Relaxed structures: Fd-3m Gd2Ti2O7(100) on R-3c TeO3(01-12)

1 cell of Gd2Ti2O7(100) on 2 of TeO3(01-12), with [01-1] along [20-2-1]; the film is strained by +2.3% and −3.6% in the plane and +0.6% along its normal. The learned potential PET-MAD placed the film on the substrate, for up to three pairs of terminations. DFT then relaxed up to 6 Å on each side of the interface, with the rest of the substrate held and the rest of the film rigid, and the same atoms of each slab alone.

The interface (16 Gd, 128 O, 24 Te and 16 Ti atoms), relaxed in r2SCAN+rVV10:
184
Lattice="4.883 5.1811 0 -4.883 5.1811 0 0 0 57.6" pbc="T T F"
O -3.075 4.127 7.055
O 1.808 4.127 7.055
O -1.415 2.418 8.226
O -1.415 7.599 8.226
O -0.747 5.045 8.328
O 4.136 5.045 8.328
Te -2.429 4.055 8.73
Te 2.454 4.055 8.73
Te -0.014 1.45 9.078
Te -0.014 6.631 9.078
O -3.235 5.754 9.364
O 1.648 5.754 9.364
O 0.911 3.06 9.459
O 0.911 8.241 9.459
O -1.748 3.898 10.596
O 3.135 3.898 10.596
O -0.797 1.294 10.763
O -0.797 6.475 10.763
O 1.568 2.102 11.938
O -4.027 4.711 11.921
O 0.856 4.711 11.921
O 1.568 7.283 11.938
Te -2.439 3.747 12.432
Te 2.444 3.747 12.432
Te 0.004 1.151 12.511
Te 0.004 6.332 12.511
O -0.878 2.777 12.986
O -1.564 5.368 12.986
O 3.319 5.367 12.986
O -0.878 7.958 12.986
O 0.686 1.013 14.261
O -3.128 3.604 14.261
O 1.755 3.604 14.261
O 0.686 6.194 14.261
O -1.564 1.84 15.537
O -0.878 4.431 15.537
O 4.005 4.431 15.537
O -1.564 7.022 15.537
Te 0 0.869 16.035
Te -2.442 3.459 16.035
Te 2.442 3.459 16.035
Te 0 6.05 16.035
O 0.877 2.487 16.534
O -3.319 5.078 16.534
O 1.564 5.078 16.534
O 0.877 7.668 16.534
O -1.755 3.314 17.809
O -0.687 5.905 17.809
O 4.197 5.905 17.809
O -1.755 8.495 17.809
O 0.877 4.141 19.085
O -3.319 6.732 19.085
O 1.564 6.732 19.085
O 0.877 9.323 19.085
Te 0 0.579 19.583
Te -2.442 3.17 19.583
Te 2.442 3.17 19.583
Te 0 5.76 19.583
O -0.878 2.198 20.082
O -1.564 4.788 20.082
O 3.319 4.788 20.082
O -0.878 7.379 20.082
O 1.755 3.025 21.357
O -4.197 5.615 21.357
O 0.686 5.615 21.357
O 1.755 8.206 21.357
O -0.878 3.852 22.633
O -1.564 6.443 22.633
O 3.319 6.442 22.633
O -0.878 9.033 22.633
Te -0.006 0.289 23.146
Te -2.446 2.888 23.142
Te 2.442 2.879 23.133
Te 0.001 5.471 23.139
O -3.324 4.511 23.646
O 1.584 4.513 23.621
O 0.866 7.103 23.628
O 0.872 1.913 23.662
O -1.787 2.81 24.93
O -0.682 5.337 24.921
O 4.17 5.285 24.935
O -1.716 7.897 24.911
O 0.906 3.536 26.058
O 1.607 6.163 26.098
O -3.266 6.011 26.169
O 0.794 8.688 26.229
Te -2.481 7.663 26.638
Te 0.083 5.175 26.679
Te 2.399 7.792 26.716
Te -0.008 10.322 26.715
O -0.805 1.673 27
O -0.883 6.764 27.234
O -1.422 4.154 27.299
O 3.228 4.153 27.28
O 1.757 2.505 28.422
O 0.807 5.011 28.413
O -4.633 5.211 28.545
O 2.16 7.565 28.524
Gd -0.429 2.198 29.247
Ti 2.391 4.274 29.257
O -1.285 8.366 30.22
O 2.878 5.759 30.431
O 1.067 3.763 30.583
O 0.661 1.063 30.827
O -1.448 3.162 31.174
Gd -2.537 7.131 31.607
Gd -0.055 9.624 31.57
Ti -0.09 4.217 31.949
Ti 2.442 6.865 31.876
O 1.048 5.719 32.581
O -1.41 5.308 32.88
O 1.494 8.288 32.928
O -1.311 8.374 33.033
O 0.697 3.09 33.114
O 3.553 6.12 33.065
O -3.813 5.68 33.69
Gd -0.145 6.988 34.243
Ti -2.624 4.414 34.259
Gd 2.374 4.395 34.337
Ti -0.112 1.793 34.426
O -1.347 3.098 35.116
O 1.099 2.627 35.582
O -1.801 5.683 35.589
O 1.094 5.69 35.586
O 3.992 5.697 35.59
O 1.086 8.752 35.58
O -1.349 8.281 36.057
Gd -0.126 4.395 36.861
Ti -2.568 6.986 36.861
Gd 2.316 6.986 36.86
Ti -0.125 9.576 36.859
O -3.789 5.689 37.664
O -1.347 3.1 38.135
O 1.547 3.105 38.13
O 3.541 5.215 38.138
O -1.354 6.165 38.14
O 0.644 8.275 38.13
O 1.094 5.689 38.605
Gd -0.127 1.803 39.408
Gd -2.567 4.396 39.41
Ti 2.316 4.394 39.409
Ti -0.124 6.987 39.408
O -1.347 8.279 40.214
O 1.086 3.571 40.678
O -3.79 5.69 40.684
O -0.891 5.697 40.688
O 3.082 5.683 40.687
O 1.099 7.809 40.679
O -1.349 3.1 41.155
Ti -0.125 4.395 41.957
Gd -2.567 6.986 41.958
Ti 2.315 6.986 41.958
Gd -0.126 9.576 41.959
O 1.094 5.689 42.761
O 0.644 3.094 43.228
O -1.342 5.215 43.236
O 3.529 6.165 43.237
O -1.347 8.281 43.233
O 1.547 8.287 43.228
O -3.789 5.689 43.703
Ti -2.58 4.4 44.359
Gd -0.11 6.977 44.469
Ti -0.196 1.842 44.591
Gd 2.3 4.368 44.57
O -1.371 3.103 45.193
O -1.785 5.637 45.721
O 1.078 5.724 45.708
O 1.129 8.681 45.703
O 3.922 5.728 45.901
O 1.008 2.71 45.983
O -1.396 8.295 46.139
Ti -2.548 6.764 46.927
Ti 0.01 9.409 46.906
Gd -0.171 4.508 47.102
Gd 2.315 7.043 47.062
O -3.821 5.625 47.79
O -1.314 6.421 48.164
O 0.498 8.262 48.193
O -1.47 3.267 48.264
O 1.283 5.581 48.456
Gd -2.705 4.337 49.596
Ti 0.17 6.617 49.597
O -0.966 5.521 50.462
O 1.146 7.805 50.554

The strained slab of Fd-3m Gd2Ti2O7(100) alone (16 Gd, 56 O and 16 Ti atoms), relaxed in r2SCAN+rVV10:
88
Lattice="4.883 5.1811 0 -4.883 5.1811 0 0 0 35.84" pbc="T T F"
O 3.491 5.252 6.713
O 1.401 2.997 6.789
Gd -0.381 1.84 7.653
Ti 2.527 4.072 7.673
O -1.234 8.204 8.802
O -4.01 5.895 8.964
O 1.041 3.83 9.132
O 2.838 5.7 9.1
O -1.461 3.056 9.532
Gd -2.685 7.111 10.161
Gd -0.205 9.665 10.214
Ti -0.165 4.187 10.393
Ti 2.367 6.84 10.397
O 0.969 5.708 11.158
O -1.504 5.284 11.361
O 1.414 8.323 11.43
O 0.587 3.046 11.589
O 3.495 6.113 11.601
O -1.436 8.328 11.57
O -3.886 5.701 12.136
Ti -2.701 4.42 12.735
Gd -0.23 6.968 12.756
Gd 2.263 4.392 12.851
Ti -0.2 1.805 12.955
O -1.425 3.106 13.628
O 1.021 2.635 14.093
O -1.879 5.691 14.101
O 1.016 5.698 14.098
O 3.914 5.705 14.102
O 1.008 8.76 14.092
O -1.427 8.289 14.569
Gd -0.204 4.403 15.372
Ti -2.646 6.994 15.372
Gd 2.239 6.994 15.371
Ti -0.203 9.584 15.37
O -3.867 5.697 16.175
O -1.425 3.108 16.647
O 1.469 3.113 16.642
O 3.463 5.223 16.65
O 0.566 8.283 16.641
O -1.432 6.173 16.651
O 1.016 5.697 17.116
Gd -0.205 1.811 17.92
Gd -2.645 4.404 17.922
Ti 2.238 4.402 17.92
Ti -0.202 6.995 17.919
O -1.425 8.287 18.725
O 1.008 3.579 19.189
O -3.868 5.698 19.195
O -0.969 5.705 19.199
O 3.004 5.691 19.198
O 1.021 7.817 19.191
O -1.427 3.108 19.666
Ti -0.203 4.403 20.468
Gd -2.645 6.994 20.469
Ti 2.237 6.994 20.47
Gd -0.204 9.584 20.47
O 1.016 5.697 21.273
O 0.566 3.102 21.739
O -1.42 5.223 21.747
O 3.451 6.172 21.749
O -1.425 8.289 21.744
O 1.469 8.295 21.739
O -3.867 5.697 22.214
Ti -2.658 4.408 22.87
Gd -0.188 6.985 22.981
Ti -0.274 1.85 23.102
Gd 2.222 4.376 23.081
O -1.449 3.111 23.704
O -1.863 5.645 24.233
O 1 5.732 24.22
O 1.051 8.689 24.214
O 3.844 5.736 24.413
O 0.93 2.718 24.494
O -1.474 8.303 24.651
Ti -2.626 6.772 25.438
Ti -0.068 9.417 25.417
Gd -0.249 4.516 25.613
Gd 2.237 7.051 25.573
O -3.899 5.633 26.301
O -1.392 6.429 26.675
O 0.42 8.27 26.705
O -1.548 3.275 26.775
O 1.205 5.589 26.968
Gd -2.783 4.345 28.107
Ti 0.092 6.625 28.108
O -1.044 5.529 28.974
O 1.068 7.813 29.065

The interface (16 Gd, 128 O, 24 Te and 16 Ti atoms), relaxed in r2SCAN+rVV10:
184
Lattice="4.883 5.1811 0 -4.883 5.1811 0 0 0 57.6" pbc="T T F"
O -3.075 4.127 6.968
O 1.808 4.127 6.968
O -1.415 2.418 8.139
O -1.415 7.599 8.139
O -0.747 5.045 8.242
O 4.136 5.045 8.242
Te -2.429 4.055 8.643
Te 2.454 4.055 8.643
Te -0.014 1.45 8.991
Te -0.014 6.631 8.991
O -3.235 5.754 9.277
O 1.648 5.754 9.277
O 0.911 3.06 9.372
O 0.911 8.241 9.372
O -1.748 3.898 10.509
O 3.135 3.898 10.509
O -0.797 1.294 10.676
O -0.797 6.475 10.676
O -4.027 4.711 11.835
O 0.856 4.711 11.835
O 1.568 2.102 11.851
O 1.568 7.283 11.851
Te -2.439 3.747 12.345
Te 2.444 3.747 12.345
Te 0.004 1.151 12.424
Te 0.004 6.332 12.424
O -0.878 2.777 12.9
O -1.564 5.368 12.9
O 3.319 5.367 12.9
O -0.878 7.958 12.9
O 0.686 1.013 14.175
O -3.128 3.604 14.175
O 1.755 3.604 14.175
O 0.686 6.194 14.175
O -1.564 1.84 15.45
O -0.878 4.431 15.45
O 4.005 4.431 15.45
O -1.564 7.022 15.45
Te 0 0.869 15.949
Te -2.442 3.459 15.949
Te 2.442 3.459 15.949
Te 0 6.05 15.949
O 0.877 2.487 16.448
O -3.319 5.078 16.448
O 1.564 5.078 16.448
O 0.877 7.668 16.448
O -1.755 3.314 17.723
O -0.687 5.905 17.723
O 4.197 5.905 17.723
O -1.755 8.495 17.723
O 0.877 4.141 18.998
O -3.319 6.732 18.998
O 1.564 6.732 18.998
O 0.877 9.323 18.998
Te 0 0.579 19.497
Te -2.442 3.17 19.497
Te 2.442 3.17 19.497
Te 0 5.76 19.497
O -0.878 2.198 19.995
O -1.564 4.788 19.995
O 3.319 4.788 19.995
O -0.878 7.379 19.995
O 1.755 3.025 21.271
O -4.197 5.615 21.271
O 0.686 5.615 21.271
O 1.755 8.206 21.271
O -0.878 3.852 22.546
O -1.564 6.443 22.546
O 3.319 6.442 22.546
O -0.878 9.033 22.546
Te 2.445 2.885 23.002
Te -0.002 0.292 23.08
Te -2.445 2.879 23.064
Te -0.004 5.466 23.072
O -3.302 4.517 23.541
O 0.857 7.097 23.543
O 0.894 1.929 23.562
O 1.57 4.488 23.58
O -1.637 7.952 24.745
O -1.76 2.732 24.84
O -0.716 5.312 24.877
O 4.208 5.346 24.872
O 1.509 6.107 26.012
O -3.277 6.179 26.041
O 0.823 8.705 25.998
O 0.814 3.454 26.15
Te -2.411 7.798 26.406
Te 2.37 7.697 26.616
Te -0.01 5.13 26.678
Te -4.829 5.154 26.696
O -0.924 1.554 27.137
O 3.252 4.141 27.217
O -1.618 4.155 27.166
O -1.032 6.805 27.252
O -4.108 5.042 28.352
O 0.475 5.131 28.416
O 1.781 7.684 28.367
Ti -2.46 4.184 29.546
Gd -0.199 7.119 29.594
O -1.108 3.345 30.331
O -2.142 5.877 30.268
O 1.21 8.649 30.66
O 4.265 5.626 30.789
O 0.933 5.869 30.837
O -1.344 8.109 31.297
Gd 2.657 6.89 31.634
Ti -0.167 9.563 31.911
Gd 0.211 4.279 32.058
Ti -2.383 6.692 32.063
O -3.651 5.456 32.84
O 1.638 2.838 33.127
O -1.174 5.877 33.097
O -1.187 2.922 33.184
O 3.576 5.075 33.239
O 0.766 8.03 33.251
O 1.153 5.373 33.873
Gd -0.055 1.557 34.483
Gd -2.47 4.12 34.485
Ti 0.081 6.828 34.467
Ti 2.434 4.167 34.574
O -1.242 8.036 35.307
O 1.192 3.328 35.772
O -3.684 5.447 35.777
O 3.188 5.44 35.781
O -0.786 5.454 35.782
O 1.204 7.566 35.773
O -1.243 2.857 36.248
Ti -0.02 4.152 37.05
Gd -2.461 6.743 37.051
Ti 2.42 6.743 37.052
Gd -0.02 9.333 37.052
O 1.2 5.446 37.855
O 0.749 2.851 38.321
O -1.237 4.972 38.33
O 3.634 5.921 38.331
O -1.242 8.038 38.327
O 1.652 8.044 38.322
O -3.683 5.447 38.796
Ti -0.019 1.563 39.599
Ti -2.462 4.151 39.6
Gd 2.422 4.153 39.602
Gd -0.022 6.742 39.6
O -1.242 2.855 40.405
O 1.204 2.385 40.871
O -1.695 5.44 40.878
O 1.199 5.447 40.875
O 4.097 5.454 40.879
O 1.192 8.509 40.869
O -1.243 8.038 41.346
Ti -2.463 6.743 42.15
Gd 2.422 6.743 42.149
Ti -0.02 9.333 42.148
Gd -0.02 4.152 42.15
O -3.683 5.446 42.953
O -1.242 2.857 43.424
O 1.652 2.862 43.419
O 3.646 4.972 43.427
O -1.249 5.922 43.429
O 0.749 8.032 43.419
O 1.2 5.447 43.894
Gd -2.495 4.223 44.611
Ti 2.33 4.073 44.674
Ti -0.068 6.748 44.687
Gd -0.008 1.587 44.752
O -1.244 8.03 45.402
O 1.059 3.38 45.774
O -0.93 5.431 45.915
O -3.713 5.384 45.997
O 3.253 5.336 46.129
O -1.4 2.733 46.25
O 1.034 7.468 46.256
Ti -0.318 4.082 47.101
Ti 2.365 6.514 47.189
Gd -0.136 9.147 47.178
Gd -2.4 6.365 47.539
O 1.1 5.279 47.784
O 0.678 2.675 48.169
O -1.445 4.585 48.366
O -1.501 8.17 48.557
O -4.107 5.324 48.826
O 3.03 6.388 48.999
Ti -0.046 1.608 49.454
Gd 1.842 4.092 49.457
O 0.743 2.611 50.708

The strained slab of Fd-3m Gd2Ti2O7(100) alone (16 Gd, 56 O and 16 Ti atoms), relaxed in r2SCAN+rVV10:
88
Lattice="4.883 5.1811 0 -4.883 5.1811 0 0 0 35.84" pbc="T T F"
O 1.404 8.528 6.758
Ti -2.511 4.104 8.036
Gd -0.096 7.323 7.98
O -1.041 3.216 8.606
O -2.109 5.905 8.583
O 1.027 5.776 8.898
O 4.46 5.467 9.053
O 1.331 8.496 9.299
O -1.296 8.109 9.661
Gd 2.811 6.701 9.875
Gd 0.164 4.307 10.306
Ti -2.386 6.698 10.343
Ti -0.072 9.501 10.354
O -3.633 5.484 11.236
O -1.22 2.893 11.448
O 1.609 2.873 11.389
O -1.163 5.879 11.37
O 3.574 5.089 11.54
O 0.652 8.092 11.688
O 1.148 5.381 12.154
Gd -0.061 1.577 12.804
Gd -2.499 4.079 12.803
Ti 0.029 6.798 12.814
Ti 2.393 4.162 12.874
O -1.277 8.017 13.625
O 1.157 3.308 14.09
O -3.719 5.428 14.095
O -0.82 5.435 14.099
O 3.153 5.421 14.098
O 1.17 7.546 14.091
O -1.278 2.837 14.566
Ti -0.054 4.133 15.368
Gd -2.496 6.723 15.369
Ti 2.386 6.723 15.37
Gd -0.055 9.313 15.37
O 1.165 5.427 16.173
O 0.714 2.831 16.639
O -1.272 4.952 16.648
O 3.6 5.902 16.649
O -1.276 8.019 16.644
O 1.618 8.024 16.639
O -3.718 5.427 17.114
Ti -0.053 1.543 17.917
Ti -2.496 4.131 17.918
Gd 2.387 4.133 17.919
Gd -0.056 6.722 17.918
O -1.277 2.836 18.723
O 1.17 2.365 19.189
O -1.73 5.421 19.196
O 1.164 5.428 19.193
O 4.063 5.435 19.197
O 1.157 8.489 19.187
O -1.278 8.018 19.664
Gd -0.055 4.132 20.468
Ti -2.497 6.723 20.468
Gd 2.387 6.723 20.467
Ti -0.054 9.314 20.466
O -3.718 5.427 21.271
O -1.276 2.838 21.742
O 1.618 2.843 21.737
O 3.611 4.952 21.745
O -1.283 5.902 21.747
O 0.715 8.012 21.737
O 1.165 5.427 22.212
Gd -2.53 4.204 22.929
Ti 2.295 4.053 22.992
Ti -0.102 6.729 23.005
Gd -0.042 1.567 23.07
O -1.279 8.01 23.72
O 1.024 3.36 24.092
O -0.965 5.412 24.233
O -3.748 5.364 24.315
O 3.218 5.316 24.447
O -1.435 2.713 24.568
O 0.999 7.448 24.574
Ti -0.353 4.062 25.419
Ti 2.33 6.495 25.507
Gd -0.171 9.127 25.496
Gd -2.435 6.345 25.857
O 1.066 5.26 26.102
O 0.643 2.656 26.487
O -1.479 4.565 26.684
O -1.536 8.151 26.875
O -4.141 5.305 27.144
O 2.995 6.368 27.317
Ti -0.08 1.588 27.771
Gd 1.807 4.072 27.774
O 0.708 2.592 29.026
